Relaxed crystal structures

Ca2NF (R-3m), relaxed in r2SCAN+rVV10:
{"group": "R-3m", "cell": {"a": 3.509, "c": 16.981}, "sites": [["Ca", "6c", 0, 0, 0.2599], ["N", "3a", 0, 0, 0], ["F", "3b", 0, 0, 0.5]]}

CsBrF2 (R-3m), relaxed in r2SCAN+rVV10:
{"group": "R-3m", "cell": {"a": 5.585, "c": 10.018}, "sites": [["Cs", "3a", 0, 0, 0], ["Br", "3b", 0, 0, 0.5], ["F", "6c", 0, 0, 0.3036]]}

CsCl3 (R-3m), relaxed in r2SCAN+rVV10:
{"group": "R-3m", "cell": {"a": 6.097, "c": 11.42}, "sites": [["Cs", "3a", 0, 0, 0], ["Cl", "3b", 0, 0, 0.5], ["Cl", "6c", 0, 0, 0.2986]]}

FrCl3 (R-3m), relaxed in r2SCAN+rVV10:
{"group": "R-3m", "cell": {"a": 6.202, "c": 11.527}, "sites": [["Fr", "3a", 0, 0, 0], ["Cl", "3b", 0, 0, 0.5], ["Cl", "6c", 0, 0, 0.3003]]}

CsCl3 (R-3m), relaxed in r2SCAN:
{"group": "R-3m", "cell": {"a": 6.222, "c": 11.572}, "sites": [["Cs", "3a", 0, 0, 0], ["Cl", "3b", 0, 0, 0.5], ["Cl", "6c", 0, 0, 0.301]]}

CsCl3 (I4/mcm), relaxed in r2SCAN+rVV10:
{"group": "I4/mcm", "cell": {"a": 7.893, "c": 8.599}, "sites": [["Cs", "4a", 0, 0, 0.25], ["Cl", "4d", 0, 0.5, 0], ["Cl", "8h", 0.2062, 0.7062, 0]]}
